Relaxed structures: P63/mcm Sc5Si3(10-10) on P42/mnm SnO2(100)

1 cell of Sc5Si3(10-10) on 3 of SnO2(100), with [0001] along [01-1]; the film is strained by +2.4% and −2.9% in the plane and +0.1% along its normal. The learned potential PET-MAD placed the film on the substrate, for up to three pairs of terminations. DFT then relaxed up to 6 Å on each side of the interface, with the rest of the substrate held and the rest of the film rigid, and the same atoms of each slab alone.

The interface (48 O, 20 Sc, 12 Si and 24 Sn atoms), relaxed in r2SCAN+rVV10:
104
Lattice="3.2048 4.7519 0 -6.4097 4.7519 0 0 0 46.08" pbc="T T F"
O -0.001 1.725 6.71
O -3.206 6.477 6.71
O -0.001 6.477 6.71
Sn -1.603 2.321 7.744
Sn -4.808 7.073 7.744
Sn -1.603 7.073 7.744
O -3.205 3.425 8.604
O 0 3.425 8.604
O -3.205 8.177 8.604
O -4.809 5.725 9.261
O -1.604 5.725 9.261
O 1.601 5.725 9.261
Sn -0.001 0.005 10.146
Sn -3.206 4.757 10.146
Sn -0.001 4.757 10.146
O -4.809 3.822 11.054
O -1.604 3.822 11.054
O 1.601 3.822 11.054
O 0 1.451 11.605
O -3.205 6.203 11.605
O 0 6.203 11.605
Sn -1.602 2.376 12.518
Sn 1.602 2.376 12.518
Sn -1.602 7.128 12.518
O -3.205 3.299 13.442
O 0 3.3 13.442
O -3.205 8.052 13.442
O -4.807 5.676 13.97
O -1.602 5.676 13.97
O 1.602 5.676 13.97
Sn 0 0 14.894
Sn -3.205 4.752 14.894
Sn 0 4.752 14.894
O -4.807 3.828 15.818
O -1.602 3.828 15.818
O 1.602 3.828 15.818
O 0 1.452 16.346
O -3.205 6.204 16.346
O 0 6.204 16.346
Sn -1.602 2.376 17.27
Sn 1.602 2.376 17.27
Sn -1.602 7.128 17.27
O -3.205 3.299 18.194
O 0 3.3 18.194
O -3.205 8.052 18.194
O -4.807 5.676 18.723
O -1.602 5.676 18.723
O 1.602 5.676 18.723
Sn 0 0 19.646
Sn -3.205 4.752 19.646
Sn 0 4.752 19.646
O -4.807 3.838 20.584
O -1.602 3.841 20.585
O 1.603 3.842 20.587
O 0.012 1.45 21.098
O -3.217 6.207 21.094
O 0.001 6.221 21.078
Sn -1.598 2.369 22.009
Sn 1.604 2.378 22.026
Sn -1.607 7.117 22.008
O -3.216 3.248 22.994
O 0.004 3.254 22.989
O -3.195 8.019 22.991
O -1.607 5.591 23.386
O -4.793 5.683 23.53
O 1.597 5.671 23.452
Sn -3.177 4.761 24.404
Sn -0.006 4.779 24.434
Sn -0.015 0.012 24.458
O -1.712 6.996 26.008
O -1.579 1.89 26.689
O 1.55 2.873 26.755
Sc -3.389 2.766 27.047
Sc -3.191 6.601 27.207
Sc 1.709 4.752 27.44
Sc -0.073 2.47 27.868
Si -5.244 4.517 28.381
Si -0.872 5.166 28.551
Si -2.263 1.874 29.782
Si -4.407 7.237 29.857
Sc -3.136 4.637 30.097
Sc -1.736 7.157 30.256
Sc -0.059 0.551 30.767
Sc 0.072 4.077 30.865
Sc -2.398 2.286 32.498
Si -4.747 3.999 32.498
Si -1.744 5.374 32.499
Sc -4.096 7.078 32.498
Sc -0.071 0.537 34.156
Sc -0.014 4.075 34.156
Sc -3.244 4.684 34.762
Sc -1.641 7.06 34.772
Si -2.095 2.061 35.146
Si -4.395 7.307 35.147
Si -5.281 4.423 36.703
Si -1.21 4.945 36.7
Sc -0.041 2.308 37.02
Sc 1.562 4.683 37.005
Sc -3.253 2.906 37.59
Sc -3.239 6.461 37.59
Si -1.661 1.711 39.224
Si 1.576 2.903 39.227
Sc -0.589 4.485 39.333
Sc -5.902 4.892 39.335

The strained slab of P63/mcm Sc5Si3(10-10) alone (20 Sc and 12 Si atoms), relaxed in r2SCAN+rVV10:
32
Lattice="3.2048 4.7519 0 -6.4097 4.7519 0 0 0 25.6" pbc="T T F"
Sc -3.174 2.832 6.867
Sc -3.298 6.455 6.869
Sc -0.032 2.267 7.411
Sc 1.571 4.645 7.353
Si -5.268 4.357 7.547
Si -1.203 4.931 7.545
Si -2.083 1.995 9.233
Si -4.39 7.292 9.233
Sc -3.234 4.643 9.556
Sc -1.634 7.022 9.584
Sc -0.057 0.489 10.201
Sc -0.005 4.047 10.202
Sc -2.389 2.246 11.872
Si -4.737 3.959 11.872
Si -1.734 5.334 11.873
Sc -4.087 7.038 11.872
Sc -0.061 0.497 13.53
Sc -0.005 4.035 13.53
Sc -3.234 4.644 14.136
Sc -1.632 7.021 14.146
Si -2.085 2.021 14.52
Si -4.385 7.267 14.521
Si -5.272 4.383 16.077
Si -1.201 4.905 16.074
Sc -0.032 2.268 16.394
Sc 1.571 4.643 16.379
Sc -3.244 2.866 16.965
Sc -3.229 6.421 16.965
Si -1.652 1.671 18.598
Si 1.585 2.863 18.602
Sc -0.58 4.445 18.707
Sc -5.892 4.852 18.709

The interface (48 O, 20 Sc, 12 Si and 24 Sn atoms), relaxed in r2SCAN+rVV10:
104
Lattice="3.2048 4.7519 0 -6.4097 4.7519 0 0 0 46.08" pbc="T T F"
O -0.001 1.725 7.04
O -3.206 6.477 7.04
O -0.001 6.477 7.04
Sn -1.603 2.321 8.074
Sn -4.808 7.073 8.074
Sn -1.603 7.073 8.074
O -3.205 3.425 8.933
O 0 3.425 8.933
O -3.205 8.177 8.933
O -4.809 5.725 9.591
O -1.604 5.725 9.591
O 1.601 5.725 9.591
Sn -0.001 0.005 10.476
Sn -3.206 4.757 10.476
Sn -0.001 4.757 10.476
O -4.809 3.822 11.384
O -1.604 3.822 11.384
O 1.601 3.822 11.384
O 0 1.451 11.935
O -3.205 6.203 11.935
O 0 6.203 11.935
Sn -1.602 2.376 12.848
Sn 1.602 2.376 12.848
Sn -1.602 7.128 12.848
O -3.205 3.299 13.771
O 0 3.3 13.771
O -3.205 8.052 13.771
O -4.807 5.676 14.3
O -1.602 5.676 14.3
O 1.602 5.676 14.3
Sn 0 0 15.224
Sn -3.205 4.752 15.224
Sn 0 4.752 15.224
O -4.807 3.828 16.147
O -1.602 3.828 16.147
O 1.602 3.828 16.147
O 0 1.452 16.676
O -3.205 6.204 16.676
O 0 6.204 16.676
Sn -1.602 2.376 17.6
Sn 1.602 2.376 17.6
Sn -1.602 7.128 17.6
O -3.205 3.299 18.523
O 0 3.3 18.523
O -3.205 8.052 18.523
O -4.807 5.676 19.052
O -1.602 5.676 19.052
O 1.602 5.676 19.052
Sn 0 0 19.976
Sn -3.205 4.752 19.976
Sn 0 4.752 19.976
O -4.806 3.836 20.896
O -1.601 3.836 20.903
O 1.604 3.836 20.9
O -0.003 1.457 21.424
O -3.195 6.2 21.423
O 0.006 6.199 21.439
Sn -1.595 2.386 22.343
Sn -4.802 7.132 22.333
Sn -1.599 7.14 22.334
O -3.2 3.321 23.276
O 0.013 3.329 23.276
O -3.205 8.045 23.281
O -4.821 5.685 23.773
O -1.58 5.748 23.852
O 1.615 5.792 23.902
Sn -3.224 4.811 24.709
Sn -6.398 4.748 24.801
Sn 0.02 4.762 24.773
O -4.12 7.299 26.458
Sc -1.845 2.087 27.624
Si 1.045 2.77 27.575
Sc -2.87 6.19 27.554
Si -5.841 5.118 27.805
O -0.713 6.482 27.801
O -2.308 4.084 27.901
Sc -3.958 3.479 29.124
Sc -0.753 4.739 29.11
Sc 2.38 4.168 29.829
Sc 1.02 1.649 30.11
Si -1.774 2.046 30.349
Si -2.695 6.369 30.374
Si 0.374 3.835 31.754
Si -5.147 4.199 31.752
Sc -2.407 4.183 32.139
Sc -0.632 6.432 32.191
Sc -0.682 1.131 32.795
Sc -3.945 7.097 32.794
Si -2.413 2.432 34.452
Sc -4.765 4.136 34.452
Sc 0.138 4.096 34.452
Si -2.211 5.809 34.452
Sc -0.699 1.149 36.106
Sc -3.929 7.087 36.107
Sc -2.311 4.119 36.725
Sc -0.71 6.496 36.73
Si 0.448 3.862 37.093
Si -5.07 4.38 37.095
Si -1.875 2.014 38.756
Si -2.748 6.22 38.758
Sc 0.891 1.745 38.915
Sc 2.497 4.118 38.9
Sc -3.975 3.566 39.434
Sc -0.645 4.677 39.433

The strained slab of P63/mcm Sc5Si3(10-10) alone (20 Sc and 12 Si atoms), relaxed in r2SCAN+rVV10:
32
Lattice="3.2048 4.7519 0 -6.4097 4.7519 0 0 0 25.6" pbc="T T F"
Sc -1.237 1.818 6.846
Sc -3.397 7.025 6.845
Si 0.869 3.827 6.987
Si -5.502 5.016 6.987
Sc -3.928 3.824 8.656
Sc -0.704 5.019 8.656
Sc 0.888 2.045 9.213
Sc 2.49 4.421 9.205
Si -1.89 2.31 9.471
Si -2.743 6.533 9.471
Si 0.44 4.162 11.07
Si -5.074 4.679 11.07
Sc -2.317 4.423 11.456
Sc -0.713 6.797 11.454
Sc -0.686 1.436 12.07
Sc -3.949 7.402 12.069
Si -2.416 2.736 13.727
Sc -4.769 4.441 13.727
Sc 0.134 4.401 13.727
Si -2.215 6.113 13.727
Sc -0.702 1.454 15.381
Sc -3.932 7.391 15.382
Sc -2.314 4.423 16
Sc -0.714 6.801 16.006
Si 0.444 4.167 16.368
Si -5.074 4.685 16.37
Si -1.879 2.319 18.032
Si -2.752 6.524 18.033
Sc 0.888 2.05 18.19
Sc 2.493 4.423 18.175
Sc -3.979 3.871 18.709
Sc -0.648 4.982 18.708

The interface (48 O, 20 Sc, 12 Si and 24 Sn atoms), relaxed in r2SCAN+rVV10:
104
Lattice="3.2048 4.7519 0 -6.4097 4.7519 0 0 0 46.08" pbc="T T F"
O -0.001 1.725 6.858
O -3.206 6.477 6.858
O -0.001 6.477 6.858
Sn -1.603 2.321 7.892
Sn -4.808 7.073 7.892
Sn -1.603 7.073 7.892
O -3.205 3.425 8.751
O 0 3.425 8.751
O -3.205 8.177 8.751
O -4.809 5.725 9.409
O -1.604 5.725 9.409
O 1.601 5.725 9.409
Sn -0.001 0.005 10.294
Sn -3.206 4.757 10.294
Sn -0.001 4.757 10.294
O -4.809 3.822 11.201
O -1.604 3.822 11.201
O 1.601 3.822 11.201
O 0 1.451 11.753
O -3.205 6.203 11.753
O 0 6.203 11.753
Sn -1.602 2.376 12.666
Sn 1.602 2.376 12.666
Sn -1.602 7.128 12.666
O -3.205 3.299 13.589
O 0 3.3 13.589
O -3.205 8.052 13.589
O -4.807 5.676 14.118
O -1.602 5.676 14.118
O 1.602 5.676 14.118
Sn 0 0 15.042
Sn -3.205 4.752 15.042
Sn 0 4.752 15.042
O -4.807 3.828 15.965
O -1.602 3.828 15.965
O 1.602 3.828 15.965
O 0 1.452 16.494
O -3.205 6.204 16.494
O 0 6.204 16.494
Sn -1.602 2.376 17.418
Sn 1.602 2.376 17.418
Sn -1.602 7.128 17.418
O -3.205 3.299 18.341
O 0 3.3 18.341
O -3.205 8.052 18.341
O -4.807 5.676 18.87
O -1.602 5.676 18.87
O 1.602 5.676 18.87
Sn 0 0 19.794
Sn -3.205 4.752 19.794
Sn 0 4.752 19.794
O -4.802 3.833 20.726
O -1.601 3.836 20.737
O 1.603 3.84 20.719
O -0.002 1.456 21.248
O -3.207 6.212 21.227
O 0.015 6.188 21.269
Sn -1.604 7.114 22.149
Sn -1.586 2.371 22.184
Sn 1.603 2.392 22.151
O -3.202 3.248 23.136
O 0.009 3.308 23.136
O -3.198 8.045 23.095
O -4.795 5.724 23.615
O -1.639 5.684 23.628
O 1.651 5.69 23.702
Sn -6.352 4.735 24.582
Sn -3.226 4.754 24.557
Sn -0.011 4.803 24.607
O -1.492 2.681 26.662
O -4.762 6.282 26.732
O -1.387 7.218 26.655
Sc -4.696 4.353 27.327
Si -1.871 4.097 27.52
Si 2.125 4.488 27.589
Sc 0.128 6.321 27.647
Sc -3.039 6.707 27.64
Sc 0.227 2.371 27.822
Sc 2.812 4.191 30.022
Sc -2.327 4.388 29.993
Si -4.563 6.003 30.012
Si -1.38 7.263 29.974
Sc 0.238 2.478 31.712
Sc 0.254 6.052 31.693
Sc -4.552 4.247 32.272
Sc -2.962 6.631 32.261
Si -1.809 4.008 32.652
Si 2.303 4.512 32.657
Si -5.014 6.381 34.111
Si -0.904 6.886 34.106
Sc -1.359 1.884 34.519
Sc 0.247 4.258 34.525
Sc -2.995 4.866 35.113
Sc -2.924 8.4 35.113
Sc 1.097 1.864 36.78
Si -1.298 3.607 36.776
Si 1.789 4.913 36.776
Sc -0.61 6.654 36.779
Sc -3.003 4.889 38.586
Sc -2.916 8.377 38.581
Sc -1.358 1.884 38.965
Sc 0.248 4.26 38.994
Si -5.082 6.502 39.436
Si -0.83 6.768 39.438

The strained slab of P63/mcm Sc5Si3(10-10) alone (20 Sc and 12 Si atoms), relaxed in r2SCAN+rVV10:
32
Lattice="3.2048 4.7519 0 -6.4097 4.7519 0 0 0 25.6" pbc="T T F"
Si -1.462 4.189 6.736
Si 2.819 4.438 6.737
Sc -2.525 6.69 7.178
Sc -4.129 4.316 7.254
Sc 0.635 2.577 7.599
Sc 0.724 6.052 7.599
Sc -1.641 4.287 9.388
Si -4.051 6.043 9.394
Si -1 7.337 9.394
Sc -3.41 9.094 9.39
Sc 0.65 2.548 11.044
Sc 0.709 6.079 11.043
Sc -4.127 4.314 11.615
Sc -2.526 6.691 11.644
Si -1.375 4.063 12.071
Si 2.736 4.568 12.076
Si -4.58 6.436 13.53
Si -0.47 6.941 13.525
Sc -0.925 1.94 13.938
Sc 0.68 4.314 13.944
Sc -2.562 4.921 14.532
Sc -2.49 8.456 14.532
Si -0.864 3.663 16.195
Si 2.223 4.969 16.195
Sc -4.88 6.671 16.199
Sc -0.176 6.709 16.198
Sc -2.569 4.944 18.005
Sc -2.483 8.432 18.001
Sc -0.925 1.939 18.384
Sc 0.681 4.315 18.413
Si -4.649 6.557 18.855
Si -0.397 6.824 18.857
